Relaxed structures from a DFT study of these cases:
- a Ga vacancy near the interface of amorphous SiO2 on amorphous InGaZnO4
- a Ga vacancy with added H near the interface of amorphous SiO2 on amorphous InGaZnO4

They can include metastable forms and reference structures, such as a clean host or a free molecule. Learned potentials proposed many of the starting structures, and made any amorphous part.

A periodic cell (Ga19In20O150Si35Zn20, charge +1, net moment 2 μB), relaxed in r2SCAN:
244
Lattice="11 0 0 0 11 0 0 0 26.3236" pbc="T T T"
O 6.863 4.545 0.019
Si 9.288 10.121 0.124
O 7.592 9.995 0.209
O 6.677 1.908 0.413
O 4.615 10.303 0.355
O 9.724 0.579 0.536
O 4.605 3.783 0.57
Zn 0.446 5.789 0.625
O 1.533 7.479 0.563
Zn 8.802 2.191 0.682
O 2.047 2.572 0.735
Ga 6.265 0.179 0.786
O 1.909 10.438 0.815
In 5.424 5.814 0.942
O 9.55 6.01 1.083
O 6.732 7.439 1.181
O 9.978 9.047 1.166
Zn 2.973 3.953 1.931
Ga 0.83 8.819 1.896
In 8.696 7.58 2.042
In 1.748 1.074 2.175
O 9.089 3.174 2.311
O 1.04 4.813 2.302
Zn 4.486 9.513 2.491
O 6.082 10.915 2.577
O 4.309 5.471 2.687
O 2.49 8.537 2.872
Ga 10.667 3.716 3.015
O 3.407 0.007 3.209
O 6.049 2.985 3.179
O 10.788 7.575 3.179
O 0.623 10.402 3.164
O 3.159 2.611 3.341
O 0.556 2.186 3.599
Zn 7.868 2.572 3.649
Zn 3.539 7.065 3.616
In 4.941 1.338 3.825
Ga 5.574 4.626 3.812
O 8.111 8.63 3.808
O 7.076 5.726 3.996
Zn 0.708 6.032 3.987
O 5.019 8.316 3.981
Zn 7.265 10.369 4.077
Ga 2.17 9.964 4.171
O 8.498 0.852 4.395
O 10.255 4.666 4.622
In 10.623 0.648 4.745
Zn 6.658 7.505 4.675
O 2.398 6.229 4.949
Ga 2.445 2.309 5.021
In 9.907 8.294 4.955
O 1.85 0.599 5.409
O 5.778 10.982 5.357
O 4.835 4.773 5.488
O 7.314 3.216 5.646
In 8.289 5.13 5.633
O 4.277 2.134 5.748
O 2.727 9.068 5.686
Zn 4.826 9.224 5.825
O 10.862 9.856 5.833
O 1.858 3.633 6.197
Ga 3.155 5.015 6.235
O 0.233 7.041 6.178
O 8.596 7.184 6.215
O 10.143 1.914 6.388
Zn 10.858 3.735 6.383
In 7.996 1.326 6.502
Ga 1.962 7.582 6.502
O 6.107 7.9 6.631
Ga 5.612 3.514 6.713
O 8.273 10.27 6.938
Ga 4.685 0.796 7.041
In 2.071 10.511 7.298
O 9.46 4.856 7.416
O 3.22 6.478 7.403
Ga 7.633 8.611 7.521
O 6.62 4.955 7.635
O 4.34 10.067 7.603
O 6.094 1.803 7.66
Ga 10.156 6.681 7.669
Zn 10.091 9.933 7.662
O 3.988 3.966 7.851
Zn 5.324 6.588 7.878
O 3.046 1.23 8.061
O 1.695 8.586 8.196
Zn 10.396 1.703 8.423
Ga 2.468 2.925 8.373
O 0.413 0.06 8.473
O 8.451 2.171 8.49
O 9.383 8.21 8.452
O 0.643 3.228 8.671
Ga 7.979 4.087 8.671
O 0.484 6.071 8.864
O 6.993 9.045 9.238
In 2.425 6.917 9.422
Ga 6.775 1.532 9.53
O 4.647 7.438 9.543
Zn 4.778 4.046 9.745
Ga 10.809 4.564 9.723
In 4.956 9.512 9.672
O 6.562 3.386 9.911
Zn 1.044 9.566 9.981
O 5.309 0.539 10.1
O 9.013 4.529 10.111
O 3.153 2.94 10.192
In 8.647 8.875 10.524
O 3.619 5.468 10.6
O 2.95 10.005 10.636
O 10.329 10.167 10.683
In 3.301 1.005 10.863
O 7.915 1.107 11.005
O 1.538 7.911 11.098
O 9.992 2.409 11.35
O 0.687 4.85 11.32
O 6.57 5.84 11.256
Ga 4.795 6.665 11.47
Zn 2.524 4.146 11.566
O 9.239 7.202 11.556
Ga 10.633 0.699 11.664
In 7.966 3.179 11.701
O 1.364 1.326 11.866
O 4.782 8.44 12.034
O 7.034 5.18 12.3
In 0.166 6.824 12.3
O 7.546 9.386 12.331
O 5.873 2.726 12.501
Zn 0.014 3.727 12.716
In 2.744 8.904 12.733
Zn 7.976 0.297 12.87
O 3.761 1.091 12.929
O 4.452 5.744 13.172
Zn 8.553 7.898 13.27
O 9.927 10.977 13.266
Ga 5.886 9.235 13.397
O 6.122 0.145 13.512
Si 5.247 1.521 13.485
O 2.354 4.21 13.466
O 2.103 6.935 13.501
O 10.265 5.371 13.595
O 8.328 2.253 13.682
O 10.453 8.343 13.667
O 1.364 10.194 13.785
In 1.871 1.418 13.944
Si 2.977 5.646 13.952
O 10.954 2.489 14.115
Si 10.785 9.845 14.105
In 5.581 4.164 14.159
O 6.861 7.89 14.35
O 4.17 9.297 14.427
Si 9.474 2.495 14.826
O 5.077 2.319 14.864
Si 9.826 5.391 15.158
O 6.46 5.386 15.408
O 8.77 6.607 15.419
O 9.158 3.956 15.469
O 3.4 5.61 15.516
Si 7.141 6.803 15.559
O 10.314 10.008 15.644
O 2.185 1.944 15.839
Si 4.118 9.703 16.024
O 9.547 1.472 16.061
O 0.125 5.579 16.095
O 5.401 10.639 16.271
O 2.78 10.488 16.47
Si 9.451 10.962 16.623
O 7.875 10.638 16.661
O 4.466 3.769 17.016
O 6.711 7.413 16.992
O 4.276 8.427 16.987
Si 2.519 0.994 17.077
Si 3.603 5.122 17.056
Si 6.5 0.191 17.305
O 6.357 1.806 17.419
Si 0.59 5.46 17.629
O 2.126 4.936 17.7
Si 5.316 7.51 17.82
Si 4.994 2.543 17.923
O 3.816 1.44 17.953
O 4.503 6.123 17.959
O 1.31 1.002 18.143
O 10.024 10.756 18.11
O 0.507 6.954 18.258
O 10.608 4.493 18.482
O 6.329 10.617 18.814
Si 10.986 0.708 18.99
O 10.104 2.034 19.278
O 5.738 8.105 19.276
O 5.308 3.123 19.409
O 2.518 8.042 19.606
Si 1.048 7.362 19.712
Si 10.361 3.538 19.765
Si 5.774 9.606 19.93
O 4.23 9.904 20.336
O 0.386 0.022 20.389
O 3.124 4.159 20.459
O 0.064 8.411 20.456
O 1.185 6.03 20.611
O 0.674 3.488 20.706
Si 4.694 3.884 20.675
O 9.118 4.062 20.69
O 5.357 5.349 20.915
Si 3.249 8.747 20.874
Si 1.735 4.61 21.12
Si 0.558 9.714 21.3
O 6.586 9.738 21.321
O 4.009 7.593 21.735
O 2.097 9.46 21.757
O 4.905 3.005 22.017
Si 5.017 6.389 22.105
Si 8.789 3.95 22.268
O 7.493 3.029 22.531
O 6.438 7.016 22.52
O 1.888 4.749 22.721
O 10.728 9.9 22.655
Si 6.644 10.364 22.831
O 5.986 0.84 22.897
O 8.881 8.057 22.883
Si 6.054 2.439 22.994
O 10.104 3.414 23.042
O 8.513 5.413 22.967
O 8.228 10.605 23.125
Si 7.856 6.874 23.234
O 4.368 5.535 23.355
Si 9.379 9.521 23.409
Si 2.912 5.05 23.916
O 5.98 9.43 23.963
O 5.736 2.913 24.52
Si 10.531 3.427 24.605
O 0.699 2.327 24.814
O 2.941 3.672 24.791
O 2.392 6.325 24.792
O 7.617 6.9 24.857
O 9.676 9.516 24.996
O 2.971 0.92 25.225
O 10.887 4.915 25.214
O 2.829 9.084 25.15
Si 2.197 2.371 25.443
O 9.111 3.167 25.391
In 8.709 5.271 25.711
In 6.26 8.41 25.677
Si 2.751 7.566 25.77
Si 3.066 10.469 25.992
Si 5.909 3.225 26.092
O 4.314 7.314 26.271

A periodic cell (Ga19In20O150Si35Zn20, charge -1), relaxed in r2SCAN:
244
Lattice="11 0 0 0 11 0 0 0 26.3236" pbc="T T T"
O 6.895 4.566 0.004
Si 9.36 10.085 0.084
O 4.798 10.312 0.052
O 7.666 9.986 0.162
O 9.804 0.562 0.393
O 6.738 1.903 0.378
Zn 8.85 2.137 0.617
O 4.662 3.779 0.589
Zn 0.503 5.786 0.577
O 1.582 7.49 0.551
Ga 6.319 0.169 0.746
O 2.19 2.501 0.737
O 2.172 10.456 0.831
In 5.459 5.821 1.003
O 9.607 6.031 1.009
O 10.06 9.046 1.145
O 6.742 7.46 1.152
Zn 3.03 3.879 1.991
In 8.736 7.58 1.96
Ga 0.931 8.727 1.96
In 1.94 1.014 2.234
O 9.055 3.212 2.18
O 1.101 4.731 2.179
O 6.079 10.789 2.496
O 4.299 5.412 2.704
Zn 4.603 9.409 2.704
Ga 10.701 3.614 2.844
O 2.663 8.461 2.893
O 6.022 2.835 3.149
O 10.93 7.496 3.14
O 0.774 10.298 3.129
O 0.478 2.036 3.354
O 3.527 10.922 3.376
O 3.188 2.53 3.46
Zn 7.896 2.525 3.545
O 8.236 8.59 3.68
Ga 5.572 4.494 3.79
O 7.029 5.629 3.84
Zn 3.641 6.995 3.781
Zn 0.821 5.909 3.87
Zn 7.434 10.301 3.892
In 5.061 1.215 4.038
O 8.599 0.821 4.239
O 5.128 8.217 4.178
Ga 2.234 9.862 4.234
O 10.333 4.609 4.409
In 10.68 0.562 4.655
Zn 6.815 7.445 4.749
In 9.966 8.094 4.947
O 2.377 6.171 4.991
Ga 2.62 2.215 5.208
O 6.154 10.878 5.277
O 1.832 0.558 5.448
O 4.793 4.598 5.445
In 8.358 5.024 5.403
O 7.349 3.143 5.527
O 10.87 9.745 5.708
O 2.763 8.993 5.753
O 8.428 7.062 5.874
Zn 5.024 9.329 5.947
O 4.313 1.89 5.989
Zn 10.896 3.677 6.145
O 1.851 3.589 6.179
O 10.181 1.856 6.259
Ga 3.165 4.969 6.304
In 7.991 1.226 6.379
O 0.173 6.967 6.352
Ga 1.92 7.521 6.572
Ga 5.646 3.492 6.75
O 6.147 7.942 6.843
O 8.374 10.264 7.04
O 9.527 4.715 7.119
In 2.192 10.483 7.309
O 3.279 6.484 7.408
O 6.264 1.888 7.644
O 6.649 4.905 7.595
Zn 10.201 9.736 7.574
Ga 7.636 8.67 7.657
O 4.346 10.151 7.651
Ga 4.702 0.955 7.817
O 3.973 3.96 7.823
Ga 10.173 6.382 7.933
Zn 5.365 6.511 7.962
Zn 10.552 1.66 8.215
O 1.722 8.572 8.252
O 2.943 1.274 8.435
O 8.632 2.139 8.443
O 9.335 8.051 8.371
O 0.463 10.962 8.367
Ga 8.103 4.084 8.54
Ga 2.548 3.092 8.589
O 0.731 3.094 8.91
O 0.7 5.861 8.873
O 7.039 9.226 9.352
Ga 7.113 1.485 9.545
In 2.445 6.924 9.465
O 9.198 5.143 9.552
O 4.706 7.466 9.589
O 5.399 0.653 9.738
In 4.984 9.529 9.778
O 6.89 3.337 9.924
Ga 10.847 4.42 9.924
Zn 0.986 9.635 9.969
O 3.3 3.073 10.391
Zn 5.116 3.839 10.575
In 8.659 9.002 10.605
O 10.272 10.338 10.603
O 3.527 5.61 10.726
O 3.003 10.069 10.674
In 2.986 1.084 10.822
O 8.137 1.093 11.099
O 1.474 8.052 11.111
O 9.983 2.982 11.316
O 6.263 5.504 11.305
O 0.7 5.056 11.435
Ga 10.258 1.019 11.472
Ga 4.813 6.692 11.507
O 9.197 7.289 11.564
Zn 2.495 4.31 11.674
O 1.107 1.415 11.783
In 7.945 3.218 11.81
O 4.761 8.482 12.058
O 5.687 2.702 12.241
In 0.121 6.959 12.319
O 7.475 9.42 12.423
O 7.072 5.111 12.479
In 2.696 8.967 12.717
Zn 7.846 0.329 12.928
O 3.566 1.193 12.888
Zn 0.01 3.948 12.873
O 9.845 0.149 13.178
O 4.393 5.82 13.286
Zn 8.449 7.876 13.279
O 5.934 0.223 13.416
Si 5.079 1.62 13.355
Ga 5.82 9.277 13.429
O 2.052 7.042 13.545
O 2.244 4.325 13.58
O 10.333 8.483 13.647
O 10.172 5.563 13.677
O 1.283 10.284 13.735
O 8.18 2.319 13.777
In 1.66 1.47 13.866
Si 2.915 5.75 14.034
Si 10.683 9.999 14.005
In 5.722 4.316 14.055
O 10.831 2.596 14.185
O 6.784 7.933 14.422
O 4.09 9.319 14.445
O 5.086 2.495 14.697
Si 9.355 2.601 14.882
Si 9.746 5.503 15.229
O 9.042 4.075 15.496
O 6.367 5.465 15.54
O 3.265 5.778 15.618
O 8.707 6.709 15.566
Si 7.072 6.875 15.648
O 10.257 10.198 15.565
O 2.167 1.944 15.75
Si 4.038 9.727 16.032
O 9.416 1.607 16.15
O 0.071 5.608 16.149
O 5.326 10.671 16.243
O 2.704 10.501 16.502
Si 9.379 0.06 16.599
O 7.812 10.679 16.631
Si 2.455 1.039 17.021
O 4.411 3.825 17.001
O 4.207 8.475 17.029
Si 3.549 5.177 17.085
O 6.649 7.508 17.076
Si 6.431 0.226 17.264
O 6.286 1.841 17.36
Si 0.564 5.468 17.665
O 2.086 4.915 17.759
O 3.746 1.492 17.911
Si 4.934 2.585 17.882
Si 5.238 7.559 17.869
O 4.44 6.164 18.02
O 1.232 1.095 18.078
O 9.965 10.8 18.081
O 0.52 6.966 18.292
O 10.564 4.513 18.515
O 6.259 10.656 18.777
Si 10.949 0.732 18.957
O 10.066 2.04 19.326
O 5.658 8.153 19.328
O 5.288 3.126 19.377
O 2.538 8.083 19.631
Si 1.084 7.369 19.735
Si 10.335 3.55 19.79
Si 5.751 9.667 19.934
O 0.413 0.001 20.316
O 4.227 9.972 20.409
O 3.112 4.078 20.477
O 0.08 8.396 20.479
O 1.253 6.035 20.623
O 0.655 3.505 20.715
Si 4.693 3.869 20.663
O 9.101 4.087 20.716
O 5.302 5.36 20.874
Si 3.261 8.783 20.911
Si 1.746 4.593 21.135
Si 0.562 9.728 21.281
O 6.637 9.816 21.272
O 4.024 7.622 21.759
O 2.09 9.484 21.778
O 4.965 3 21.999
Si 5.022 6.394 22.086
Si 8.814 3.949 22.302
O 6.476 6.97 22.445
O 7.533 3.008 22.558
O 10.707 9.945 22.609
O 1.906 4.735 22.731
O 8.892 8.052 22.831
Si 6.67 10.363 22.818
O 6.004 0.835 22.935
Si 6.084 2.436 23.015
O 10.153 3.41 23.025
O 8.536 5.407 23.012
O 8.245 10.604 23.147
Si 7.862 6.882 23.229
O 4.385 5.537 23.334
Si 9.391 9.504 23.392
Si 2.935 5.056 23.924
O 6.02 9.337 23.859
O 5.757 2.936 24.523
Si 10.583 3.44 24.595
O 0.754 2.352 24.833
O 2.986 3.686 24.798
O 2.413 6.344 24.771
O 7.614 6.93 24.838
O 9.733 9.436 24.961
O 3.015 0.921 25.117
O 2.87 9.082 25.1
O 10.93 4.936 25.166
Si 2.264 2.359 25.445
O 9.154 3.183 25.355
In 8.726 5.278 25.674
In 6.223 8.457 25.677
Si 2.792 7.58 25.757
Si 3.196 10.482 25.907
Si 5.956 3.234 26.103
O 4.343 7.295 26.252

A periodic cell (Ga19In20O150Si35Zn20, charge -1), relaxed in r2SCAN:
244
Lattice="11 0 0 0 11 0 0 0 26.3236" pbc="T T T"
O 6.878 4.563 -0.002
Si 9.328 10.094 0.092
O 4.758 10.319 0.073
O 7.635 9.985 0.151
O 9.762 0.571 0.419
O 6.721 1.907 0.371
O 1.55 7.492 0.542
O 4.639 3.774 0.558
Zn 0.468 5.789 0.624
Ga 6.295 0.176 0.736
Zn 8.84 2.163 0.651
O 2.157 2.539 0.741
O 2.102 10.473 0.816
In 5.421 5.81 0.962
O 9.57 6.037 1.034
O 6.704 7.453 1.158
O 10.01 9.051 1.16
Ga 0.904 8.745 1.947
Zn 2.988 3.91 2.01
In 8.687 7.583 1.98
In 1.892 1.038 2.22
O 9.036 3.239 2.216
O 1.054 4.761 2.24
O 6.086 10.805 2.492
O 4.305 5.414 2.688
Zn 4.629 9.418 2.731
Ga 10.661 3.654 2.929
O 2.651 8.483 2.859
O 6.005 2.871 3.146
O 10.893 7.524 3.136
O 0.736 10.308 3.136
O 3.51 10.947 3.316
O 0.458 2.065 3.368
O 3.158 2.553 3.446
Zn 7.875 2.536 3.568
Zn 3.623 7.006 3.728
O 8.161 8.573 3.723
Ga 5.572 4.53 3.805
Zn 7.395 10.316 3.94
In 5.038 1.234 4.001
O 7.034 5.649 3.965
Zn 0.748 5.948 3.958
O 5.114 8.2 4.195
Ga 2.234 9.886 4.188
O 8.579 0.826 4.273
O 10.297 4.604 4.533
In 10.669 0.623 4.688
O 2.396 6.178 4.944
Zn 6.793 7.428 4.867
In 9.925 8.212 4.898
Ga 2.589 2.261 5.189
O 6.05 10.848 5.252
O 1.824 0.592 5.408
O 7.325 3.115 5.516
O 4.78 4.614 5.459
In 8.29 5.013 5.584
O 2.727 9.016 5.713
O 10.824 9.815 5.76
O 4.303 1.954 5.938
Zn 4.946 9.292 5.95
O 8.53 7.072 5.984
O 1.889 3.611 6.248
O 0.166 6.993 6.179
O 10.185 1.924 6.299
Zn 10.903 3.742 6.304
Ga 3.173 5.023 6.301
In 8.012 1.279 6.416
Ga 1.881 7.563 6.516
Ga 5.647 3.479 6.73
O 6.132 7.899 6.9
O 8.324 10.31 7.007
O 9.511 4.804 7.345
In 2.072 10.527 7.274
O 6.76 4.859 7.491
O 2.937 6.395 7.473
O 6.21 1.803 7.62
Zn 10.147 9.843 7.63
O 4.251 10.182 7.582
Ga 4.582 0.981 7.669
Ga 10.069 6.631 7.665
Ga 7.547 8.793 7.681
O 4.068 3.972 7.908
O 1.508 8.652 8.152
O 2.852 1.327 8.294
Zn 10.48 1.749 8.321
O 0.396 0.07 8.419
O 8.559 2.13 8.435
Zn 5.667 6.616 8.389
O 9.231 8.167 8.392
Ga 2.5 3.113 8.532
Ga 8.016 4.014 8.624
O 0.673 3.296 8.787
O 0.305 6.154 8.97
In 2.224 7.038 9.433
O 4.298 7.71 9.433
O 6.931 9.275 9.377
Ga 6.898 1.448 9.526
O 5.152 0.693 9.736
In 4.844 9.616 9.735
O 6.673 3.266 9.839
Ga 10.777 4.587 9.832
Zn 4.968 4.227 9.886
Zn 0.991 9.738 9.993
O 8.966 4.599 10.077
O 6.009 5.879 10.204
O 3.275 3.127 10.316
In 8.609 8.978 10.597
O 10.242 10.308 10.637
O 3.281 5.757 10.701
O 2.902 10.148 10.676
In 3.227 1.154 10.893
O 7.89 1.037 11.024
O 1.388 8.12 11.142
Ga 4.757 6.758 11.223
O 10.102 2.637 11.415
O 0.645 4.979 11.411
Ga 10.504 0.857 11.616
In 8.093 3.135 11.562
Zn 2.486 4.307 11.624
O 9.187 7.258 11.556
O 1.311 1.328 11.872
O 4.771 8.506 11.994
O 5.527 2.31 12.169
In 0.123 6.898 12.305
O 6.147 3.622 12.417
O 7.508 9.384 12.417
In 2.716 8.986 12.681
Zn 10.991 3.801 12.8
Zn 7.898 0.32 12.872
O 3.648 0.862 13.02
O 9.911 0.022 13.241
O 4.506 5.912 13.173
Zn 8.505 7.887 13.281
Ga 5.853 9.168 13.417
Si 5.106 1.372 13.531
O 2.439 4.326 13.534
O 2.083 7.047 13.528
O 6.061 0.075 13.626
O 10.174 5.453 13.629
O 8.292 2.219 13.683
O 10.377 8.367 13.708
O 1.317 10.186 13.839
In 1.724 1.353 13.942
Si 3.026 5.801 13.925
Si 10.725 9.877 14.09
O 10.928 2.536 14.217
In 5.408 4.297 14.306
O 6.848 7.851 14.408
O 4.131 9.221 14.471
O 5.088 2.364 14.761
Si 9.408 2.507 14.832
Si 9.782 5.404 15.193
O 9.092 3.974 15.477
O 6.497 5.381 15.518
O 3.475 5.713 15.519
O 8.777 6.629 15.578
Si 7.151 6.813 15.642
O 10.264 10.061 15.638
O 2.243 1.915 15.793
Si 4.065 9.666 16.043
O 9.453 1.509 16.105
O 0.12 5.54 16.096
O 5.325 10.64 16.29
O 2.737 10.456 16.525
Si 9.39 10.988 16.618
O 7.821 10.62 16.661
O 4.465 3.785 16.955
Si 3.617 5.158 17.039
Si 2.497 0.991 17.058
O 6.696 7.456 17.057
O 4.241 8.424 17.053
Si 6.45 0.187 17.288
O 6.315 1.806 17.378
Si 0.602 5.446 17.615
O 2.143 4.932 17.674
Si 4.966 2.558 17.887
Si 5.298 7.518 17.867
O 3.773 1.475 17.956
O 4.512 6.111 18
O 1.257 1.041 18.095
O 9.968 10.774 18.111
O 0.54 6.945 18.243
O 10.633 4.488 18.495
O 6.285 10.635 18.806
Si 10.958 0.713 18.967
O 10.087 2.035 19.309
O 5.714 8.114 19.325
O 5.308 3.152 19.361
O 2.543 8.048 19.608
Si 1.078 7.353 19.697
Si 10.369 3.541 19.778
Si 5.772 9.628 19.941
O 0.406 0.003 20.342
O 0.081 8.392 20.434
O 4.238 9.924 20.386
O 3.128 4.113 20.453
O 1.223 6.018 20.589
O 0.683 3.48 20.713
Si 4.705 3.877 20.654
O 9.136 4.09 20.7
O 5.335 5.354 20.888
Si 3.259 8.75 20.89
Si 1.752 4.596 21.119
Si 0.561 9.706 21.272
O 6.639 9.783 21.29
O 4.013 7.593 21.747
O 2.091 9.455 21.754
O 4.958 2.989 21.98
Si 5.026 6.385 22.095
Si 8.818 3.957 22.283
O 7.532 3.015 22.522
O 6.464 6.99 22.466
O 10.719 9.903 22.612
O 1.91 4.753 22.711
O 8.889 8.049 22.848
Si 6.676 10.36 22.822
O 6.015 0.836 22.914
Si 6.088 2.437 22.993
O 10.145 3.424 23.033
O 8.522 5.412 22.989
O 8.253 10.602 23.141
Si 7.856 6.881 23.236
O 4.386 5.53 23.341
Si 9.395 9.5 23.401
Si 2.924 5.067 23.916
O 6.014 9.357 23.876
O 5.763 2.937 24.5
Si 10.563 3.447 24.607
O 2.392 6.361 24.747
O 0.735 2.358 24.837
O 2.962 3.698 24.79
O 7.605 6.924 24.846
O 9.73 9.456 24.972
O 2.998 0.94 25.135
O 2.84 9.095 25.104
O 10.909 4.94 25.192
O 9.135 3.182 25.365
Si 2.244 2.379 25.451
In 8.714 5.28 25.691
Si 2.761 7.589 25.747
In 6.201 8.455 25.68
Si 3.159 10.493 25.917
Si 5.941 3.231 26.085
O 4.315 7.298 26.235

A periodic cell (Ga19In20O150Si35Zn20, charge -1), relaxed in r2SCAN:
244
Lattice="11 0 0 0 11 0 0 0 26.3236" pbc="T T T"
Si 9.344 10.1 0.083
O 4.768 10.315 0.096
O 7.65 9.99 0.152
O 9.776 0.575 0.422
O 6.735 1.914 0.378
O 1.567 7.491 0.545
O 4.654 3.778 0.581
Zn 0.486 5.788 0.612
Ga 6.314 0.182 0.737
Zn 8.851 2.167 0.655
O 2.165 2.534 0.742
O 2.118 10.466 0.823
In 5.442 5.819 0.972
O 9.586 6.035 1.016
O 10.04 9.052 1.14
O 6.723 7.461 1.154
Ga 0.922 8.75 1.942
Zn 3.016 3.902 2.003
In 8.715 7.588 1.957
In 1.911 1.037 2.223
O 9.059 3.239 2.22
O 1.084 4.763 2.236
O 6.093 10.824 2.494
O 4.315 5.423 2.696
Zn 4.614 9.437 2.673
Ga 10.689 3.653 2.915
O 2.651 8.484 2.872
O 10.92 7.517 3.131
O 0.752 10.317 3.133
O 6.038 2.871 3.165
O 3.521 10.946 3.33
O 0.485 2.07 3.383
O 3.193 2.543 3.442
Zn 7.903 2.551 3.585
Zn 3.653 7.021 3.732
O 8.213 8.602 3.685
Ga 5.586 4.529 3.802
O 7.045 5.658 3.913
Zn 0.797 5.948 3.944
Zn 7.426 10.33 3.902
In 5.05 1.241 4.012
O 5.136 8.242 4.139
Ga 2.24 9.889 4.204
O 8.606 0.837 4.263
O 10.304 4.63 4.498
In 10.688 0.604 4.684
Zn 6.816 7.465 4.774
In 9.963 8.188 4.901
O 2.425 6.205 4.977
Ga 2.604 2.243 5.186
O 6.125 10.896 5.263
O 1.841 0.577 5.433
O 4.802 4.611 5.454
In 8.324 5.049 5.514
O 7.359 3.151 5.559
O 2.792 9.03 5.721
O 10.893 9.783 5.737
O 8.505 7.104 5.926
Zn 5.007 9.341 5.915
O 4.302 1.911 5.968
O 1.834 3.636 6.112
Zn 10.881 3.712 6.245
O 0.238 6.996 6.221
O 10.186 1.892 6.293
Ga 3.166 4.97 6.293
In 7.987 1.235 6.399
Ga 1.984 7.548 6.523
Ga 5.62 3.47 6.756
O 6.142 7.921 6.796
O 8.368 10.244 6.952
O 9.507 4.808 7.287
In 2.159 10.493 7.294
O 3.246 6.466 7.428
O 6.232 1.845 7.643
O 6.661 4.903 7.569
Ga 7.627 8.675 7.613
Zn 10.175 9.807 7.592
O 4.331 10.132 7.633
Ga 10.216 6.555 7.733
Ga 4.664 0.936 7.775
O 3.961 3.95 7.81
Zn 5.359 6.496 7.959
O 1.697 8.569 8.203
Zn 10.526 1.685 8.27
O 2.925 1.267 8.403
O 8.591 2.11 8.422
O 9.329 8.092 8.355
O 0.455 10.993 8.388
Ga 2.563 3.072 8.618
Ga 8.045 4.035 8.574
O 0.73 3.184 8.816
O 0.526 5.976 8.901
O 7.039 9.273 9.297
In 2.388 6.944 9.461
Ga 7.036 1.445 9.566
O 4.723 7.439 9.569
O 5.305 0.631 9.766
In 4.973 9.492 9.751
O 6.778 3.275 9.882
Ga 10.84 4.466 9.881
O 9.031 4.686 9.961
Zn 1.013 9.671 9.996
O 3.282 3.046 10.404
In 8.638 9.011 10.593
O 3.011 10.019 10.637
O 10.269 10.311 10.595
Zn 5.102 3.787 10.651
O 3.462 5.638 10.705
In 3.149 1.033 10.863
O 8.102 1.12 11.054
O 1.45 8.053 11.109
O 6.239 5.472 11.251
O 10.183 2.795 11.409
O 0.694 5.042 11.404
Ga 10.383 0.932 11.531
Ga 4.795 6.662 11.496
O 9.184 7.273 11.513
In 8.162 3.32 11.607
Zn 2.49 4.306 11.66
O 1.238 1.212 11.799
O 4.761 8.451 12.057
O 5.609 2.67 12.268
In 0.103 6.927 12.298
O 7.083 5.071 12.396
O 7.473 9.421 12.384
In 2.697 8.929 12.727
Zn 7.853 0.386 12.866
Zn 0.11 3.901 12.906
O 3.606 1.067 12.958
O 9.85 0.086 13.192
O 4.399 5.74 13.25
Zn 8.427 7.852 13.232
Si 5.096 1.576 13.409
Ga 5.832 9.269 13.418
O 5.987 0.199 13.459
O 2.068 6.997 13.517
O 2.223 4.294 13.562
O 10.182 5.505 13.649
O 10.307 8.417 13.645
O 8.221 2.382 13.661
O 1.271 10.19 13.791
In 1.682 1.364 13.887
In 5.804 4.237 13.987
Si 2.93 5.707 14.015
Si 10.664 9.925 14.029
O 10.874 2.532 14.209
O 6.79 7.913 14.395
O 4.095 9.299 14.445
O 5.137 2.457 14.743
Si 9.361 2.572 14.821
Si 9.749 5.465 15.204
O 9.067 4.031 15.486
O 6.355 5.434 15.48
O 8.701 6.664 15.531
O 3.268 5.746 15.599
Si 7.068 6.836 15.612
O 10.219 10.12 15.581
O 2.213 1.912 15.745
Si 4.03 9.704 16.032
O 9.341 1.545 16.067
O 0.07 5.596 16.129
O 5.302 10.665 16.256
O 2.694 10.47 16.519
Si 9.343 0.021 16.582
O 7.784 10.621 16.653
Si 2.464 1.015 17.028
O 4.397 3.795 17.007
O 6.645 7.461 17.046
O 4.209 8.448 17.022
Si 3.546 5.152 17.071
Si 6.415 0.205 17.275
O 6.287 1.819 17.38
Si 0.557 5.46 17.646
O 2.079 4.911 17.746
O 3.746 1.465 17.935
Si 4.93 2.564 17.889
Si 5.243 7.528 17.852
O 4.44 6.137 18.008
O 1.221 1.097 18.062
O 9.947 10.811 18.065
O 0.505 6.958 18.276
O 10.56 4.51 18.508
O 6.245 10.642 18.79
Si 10.937 0.735 18.939
O 10.057 2.042 19.319
O 5.665 8.128 19.311
O 5.282 3.121 19.381
O 2.52 8.063 19.623
Si 1.059 7.36 19.721
Si 10.332 3.55 19.785
Si 5.739 9.638 19.93
O 0.403 10.998 20.296
O 4.213 9.943 20.397
O 3.109 4.106 20.471
O 0.058 8.395 20.46
O 1.217 6.032 20.62
O 0.654 3.497 20.71
Si 4.688 3.874 20.658
O 9.104 4.089 20.719
O 5.314 5.357 20.878
Si 3.241 8.764 20.901
Si 1.734 4.598 21.128
Si 0.545 9.726 21.262
O 6.614 9.786 21.279
O 4.006 7.607 21.753
O 2.07 9.471 21.765
O 4.948 3.005 21.998
Si 5.016 6.391 22.085
Si 8.806 3.952 22.302
O 6.462 6.981 22.458
O 7.523 3.012 22.555
O 10.69 9.951 22.59
O 1.895 4.738 22.725
O 8.887 8.055 22.841
Si 6.649 10.359 22.812
O 5.989 0.836 22.912
Si 6.072 2.436 23.004
O 10.141 3.418 23.038
O 8.522 5.409 23.017
O 8.224 10.602 23.141
Si 7.853 6.886 23.233
O 4.378 5.534 23.334
Si 9.381 9.515 23.386
Si 2.923 5.064 23.915
O 5.99 9.356 23.872
O 5.745 2.924 24.516
Si 10.574 3.443 24.606
O 0.746 2.353 24.834
O 2.973 3.699 24.799
O 2.4 6.358 24.752
O 7.608 6.939 24.843
O 9.732 9.472 24.956
O 3.011 0.936 25.14
O 2.856 9.093 25.106
O 10.926 4.936 25.186
O 9.149 3.184 25.373
Si 2.254 2.376 25.45
In 8.723 5.284 25.671
Si 2.775 7.586 25.747
In 6.211 8.459 25.675
Si 3.172 10.49 25.92
Si 5.948 3.235 26.092
O 4.328 7.298 26.241
O 6.884 4.57 26.309
